Relaxed surfaces of As9Si13 (P2/m)

Miller indices refer to the conventional cell with roughly a = 15.8 Å, b = 3.7 Å, c = 22.0 Å, beta = 116.0°. A slab's termination, or an adsorbate's site, needn't be the most stable one. Unless it was free, the lattice is the bulk crystal's, which may come from another functional.

A (101) slab (36 As and 52 Si atoms), relaxed in r2SCAN:
88
Lattice="3.7123 0 0 0 32.1748 0 0 0 32.6222" pbc="T T F"
As 1.856 4.912 7.302
Si 0 3.451 7.642
As 0 8.821 9.315
As 1.856 12.03 9.303
As 0 15.264 9.389
As 0 21.689 9.425
As 1.856 24.907 9.382
As 0 28.103 9.377
As 1.856 31.292 9.369
As 1.856 18.496 9.454
Si 1.856 5.495 9.638
Si 0 2.424 9.79
Si 0 0.181 10.421
Si 0 6.683 10.367
Si 1.856 9.888 10.368
Si 0 13.083 10.382
Si 0 25.973 10.442
Si 1.856 29.165 10.436
Si 1.856 16.326 10.463
Si 0 19.565 10.52
Si 1.856 22.78 10.46
Si 1.856 3.44 10.72
Si 0 6.617 12.739
Si 1.856 9.828 12.697
Si 0 12.985 12.713
Si 0 0.228 12.781
Si 1.856 16.308 12.802
Si 1.856 22.829 12.782
Si 0 26.004 12.772
Si 1.856 29.193 12.763
Si 0 19.63 12.858
Si 1.856 3.443 13.022
Si 1.856 14.098 13.549
Si 0 17.417 13.649
As 1.856 7.707 13.774
As 0 10.858 13.779
As 0 23.884 13.847
As 1.856 27.066 13.83
As 0 30.254 13.825
As 1.856 1.231 13.917
As 1.856 20.724 13.885
As 0 4.576 14.011
As 1.856 13.654 15.886
Si 0 17.217 15.997
Si 0 14.958 16.626
As 1.856 18.521 16.736
As 0 27.598 18.611
As 1.856 11.451 18.738
As 1.856 30.944 18.705
As 0 1.92 18.797
As 1.856 5.108 18.792
As 0 8.291 18.775
As 0 21.317 18.843
As 1.856 24.468 18.848
Si 0 14.757 18.974
Si 1.856 18.077 19.073
Si 1.856 28.732 19.6
Si 1.856 9.346 19.84
Si 0 12.544 19.764
Si 1.856 15.867 19.82
Si 0 31.947 19.841
Si 1.856 2.981 19.859
Si 0 6.171 19.851
Si 0 19.19 19.91
Si 1.856 22.347 19.925
Si 0 25.557 19.883
Si 1.856 28.735 21.903
Si 0 12.61 22.102
Si 1.856 3.01 22.186
Si 0 6.202 22.18
Si 1.856 9.394 22.162
Si 1.856 15.849 22.159
Si 0 19.092 22.241
Si 0 31.994 22.201
Si 1.856 22.287 22.254
Si 0 25.492 22.256
Si 0 29.751 22.833
Si 1.856 26.68 22.984
As 0 4.072 23.246
As 1.856 7.268 23.24
As 0 10.486 23.197
As 1.856 13.679 23.168
As 0 16.91 23.233
As 1.856 0.883 23.253
As 1.856 20.145 23.319
As 0 23.354 23.307
Si 0 28.724 24.981
As 1.856 27.263 25.321

A (001) slab (18 As and 26 Si atoms), relaxed in r2SCAN with the first 24 atoms held:
44
Lattice="3.7123 0 0 0 15.7828 0 0 0 33.7021" pbc="T T F"
As 0 13.962 12.906
Si 0 3.729 12.958
As 1.856 5.225 13.076
Si 1.856 15.452 13.114
As 1.856 11.373 14.788
Si 1.856 1.088 14.975
Si 0 2.486 14.956
Si 0 12.857 15.022
As 1.856 5.265 16.706
As 0 8.826 16.674
Si 0 3.781 16.927
Si 1.856 10.303 16.917
Si 0 14.189 16.94
Si 1.856 15.585 16.925
Si 0 2.386 18.816
Si 1.856 6.364 18.818
Si 0 7.76 18.804
Si 1.856 11.646 18.826
As 1.856 0.901 19.037
As 0 13.123 19.069
Si 0 9.092 20.721
Si 0 3.68 20.788
Si 1.856 5.078 20.769
As 1.856 10.576 20.955
As 1.856 10.619 6.785
As 1.856 6.008 7.222
Si 0 9.38 7.246
Si 0 7.223 8.137
As 0 3.048 8.908
Si 1.856 4.527 9.073
As 0 7.491 10.537
Si 1.856 6.015 10.843
As 1.856 0.726 10.991
Si 0 2.219 11.149
Si 1.856 6.502 22.64
Si 0 2.509 22.803
As 0 7.992 22.833
As 1.856 1.037 23.116
Si 0 4.021 24.572
As 1.856 5.498 24.809
Si 1.856 1.316 25.526
As 0 2.536 26.428
Si 1.856 14.943 26.42
As 0 13.7 26.87
